Relaxed structures: Sc6MnAs2

In Sc6MnAs2, every Sc atom was replaced by Mg, Lu or Hf. Each began in the structure of Sc6MnAs2, and the atoms and the lattice relaxed within its symmetry.

Sc6MnAs2 (P-62m), relaxed in PBEsol (VASP):
{"group": "P-62m", "cell": {"a": 7.219, "c": 3.825}, "sites": [["As", "2d", "1/3", "2/3", 0.5], ["Mn", "1a", 0, 0, 0], ["Sc", "3f", 0, 0.4042, 0], ["Sc", "3g", 0, 0.7602, 0.5]]}

Lu6MnAs2 (P-62m), spin-polarized, relaxed in PBEsol (VASP):
{"group": "P-62m", "cell": {"a": 7.558, "c": 3.997}, "sites": [["As", "2d", "1/3", "2/3", 0.5], ["Lu", "3f", 0, 0.4022, 0], ["Lu", "3g", 0, 0.7581, 0.5], ["Mn", "1a", 0, 0, 0]]}

Lu6MnAs2 (P-62m), held on the lattice of Sc6MnAs2, relaxed in r2SCAN (VASP):
{"group": "P-62m", "cell": {"a": 7.284, "c": 3.891}, "sites": [["As", "2d", "1/3", "2/3", 0.5], ["Lu", "3f", 0, 0.4072, 0], ["Lu", "3g", 0, 0.7573, 0.5], ["Mn", "1a", 0, 0, 0]]}

Lu6MnAs2 (P-62m), held on the lattice of Sc6MnAs2, relaxed in PBEsol (VASP):
{"group": "P-62m", "cell": {"a": 7.219, "c": 3.825}, "sites": [["As", "2d", "1/3", "2/3", 0.5], ["Lu", "3f", 0, 0.4075, 0], ["Lu", "3g", 0, 0.7561, 0.5], ["Mn", "1a", 0, 0, 0]]}
